Relaxed surfaces of Ag2CdZn3Ga2S8 (P1)

Miller indices refer to the conventional cell with roughly a = 6.5 Å, b = 6.8 Å, c = 8.0 Å, alpha = 90.2°, beta = 90.0°, gamma = 90.1°. A slab's termination, or an adsorbate's site, needn't be the most stable one. Unless it was free, the lattice is the bulk crystal's, which may come from another functional.

A (011) slab (4 Ag, 2 Cd, 4 Ga, 16 S and 6 Zn atoms), relaxed in r2SCAN with the first 12 atoms held:
32
Lattice="6.4214 0 0 0.0205 10.3735 0 0 0 23.7741" pbc="T T F"
S 5.531 5.148 10.078
Zn 3.181 5.087 10.216
S 2.52 0.735 11.014
Cd 6.406 0.609 11.078
S 5.74 8.582 11.474
Ag 3.199 8.666 11.46
Ag 0.057 4.346 12.3
S 2.571 4.366 12.396
Zn 3.192 2.111 12.795
S 5.526 2.067 12.95
Zn 6.415 7.967 13.614
S 2.334 7.896 13.737
S 2.647 0.074 7.328
S 5.521 7.879 7.722
Ag 0.318 9.996 7.763
Zn 3.446 8.556 8.259
S 2.392 3.629 8.558
S 5.496 1.566 8.89
Ga 3.176 1.529 8.955
Zn 0.223 3.483 9.072
S 2.251 7.143 9.638
Ga 6.37 7.259 9.692
Ga 3.207 5.784 14.136
S 5.49 5.911 14.095
S 2.271 1.196 14.744
Zn 3.439 9.623 14.662
Ga 6.346 1.152 14.907
S 5.592 9.415 15.24
Cd 0.244 4.48 15.78
Ag 3.567 2.975 16.102
S 2.551 5.213 16.192
S 5.863 2.366 16.725

A (01-1) slab (4 Ag, 2 Cd, 4 Ga, 16 S and 6 Zn atoms), relaxed in r2SCAN with the first 12 atoms held:
32
Lattice="6.4214 0 0 -0.0116 10.3474 0 0 0 23.6308" pbc="T T F"
S 5.515 5.062 10.176
Zn 3.181 5.223 10.194
S 2.307 9.568 10.942
Zn 6.388 9.701 10.991
S 5.724 1.567 11.238
Ag 3.183 1.594 11.318
S 2.559 5.994 12.349
Ag 0.045 6.085 12.313
Zn 3.17 8.264 12.695
S 5.52 8.411 12.731
Cd 6.411 2.36 13.537
S 2.525 2.444 13.651
S 2.63 10.257 7.245
Ag 0.302 0.435 7.625
S 5.485 2.549 7.551
Zn 3.432 1.824 8.13
S 2.626 6.695 8.441
Cd 0.243 6.827 8.924
Ga 3.171 8.854 8.919
S 5.48 8.974 8.974
S 2.225 3.191 9.55
Ga 6.345 3.015 9.563
Ga 3.187 4.614 14.119
S 5.472 4.593 14.176
Zn 3.464 0.696 14.704
S 2.258 9.124 14.669
Ga 6.332 9.105 14.794
S 5.588 0.814 15.376
Zn 0.259 5.848 15.64
Ag 3.493 7.332 16.006
S 2.333 5.155 16.111
S 5.856 7.737 16.503

A (001) slab (4 Ag, 2 Cd, 4 Ga, 16 S and 6 Zn atoms), relaxed in r2SCAN with the first 16 atoms held:
32
Lattice="6.4214 0 0 0.016 6.6829 0 0 0 28.5046" pbc="T T F"
Ag 3.174 2.099 11.329
S 2.248 6.406 11.279
Ga 6.375 6.561 11.319
S 5.715 2.056 11.401
S 5.522 5.454 13.12
Zn 6.39 3.292 13.254
Zn 3.172 5.521 13.256
S 2.309 3.34 13.388
S 5.456 2.304 15.117
S 2.546 0.035 15.215
Ga 3.181 2.251 15.194
Ag 0.048 6.632 15.169
S 2.511 3.317 17.094
Cd 6.398 3.284 17.231
Zn 3.183 5.566 17.193
S 5.517 5.656 17.327
S 5.41 2.539 6.966
S 2.58 6.678 7.335
Ag 0.176 0.5 7.703
Ga 3.471 1.94 7.754
Cd 6.34 3.248 9.212
S 2.474 3.349 9.18
Zn 3.192 5.586 9.281
S 5.534 5.658 9.413
S 2.268 6.448 19.16
S 5.69 2.039 19.347
Ga 6.371 6.534 19.253
Ag 3.105 2.23 19.411
Zn 3.32 4.975 20.604
Zn 0.318 3.493 20.79
S 5.528 5.427 21.051
S 2.358 3.242 21.592

A (010) slab (4 Ag, 2 Cd, 4 Ga, 16 S and 6 Zn atoms), relaxed in r2SCAN with the first 16 atoms held:
32
Lattice="6.4214 0 0 0.0044 7.9169 0 0 0 25.6523" pbc="T T F"
S 5.74 3.834 10.48
Ag 3.199 3.907 10.523
Ga 3.206 0.042 10.685
S 5.481 0.12 10.738
Zn 6.415 1.985 11.721
Cd 0.005 5.925 11.723
S 2.334 1.851 11.769
S 2.541 6.063 11.756
Zn 3.197 1.989 13.95
S 5.547 2.125 13.883
Zn 3.213 5.968 14.005
S 5.547 5.835 14.095
S 2.273 3.968 14.83
Ga 6.4 3.928 14.985
Ag 0.073 0.079 15.066
S 2.587 0.033 15.152
S 5.591 2.103 7.108
S 5.598 5.792 7.234
Zn 3.512 2.019 7.867
Zn 3.5 5.851 7.931
S 2.247 3.931 8.094
Ga 6.316 3.91 8.231
Ag 6.387 0.023 8.291
S 2.531 7.909 8.496
S 5.729 3.842 17.163
Ag 3.147 3.976 17.26
Ga 3.214 0.057 17.419
S 5.529 0.111 17.509
Zn 0.391 1.936 17.798
Cd 0.416 5.959 17.893
S 2.471 1.879 18.506
S 2.73 6.105 18.563
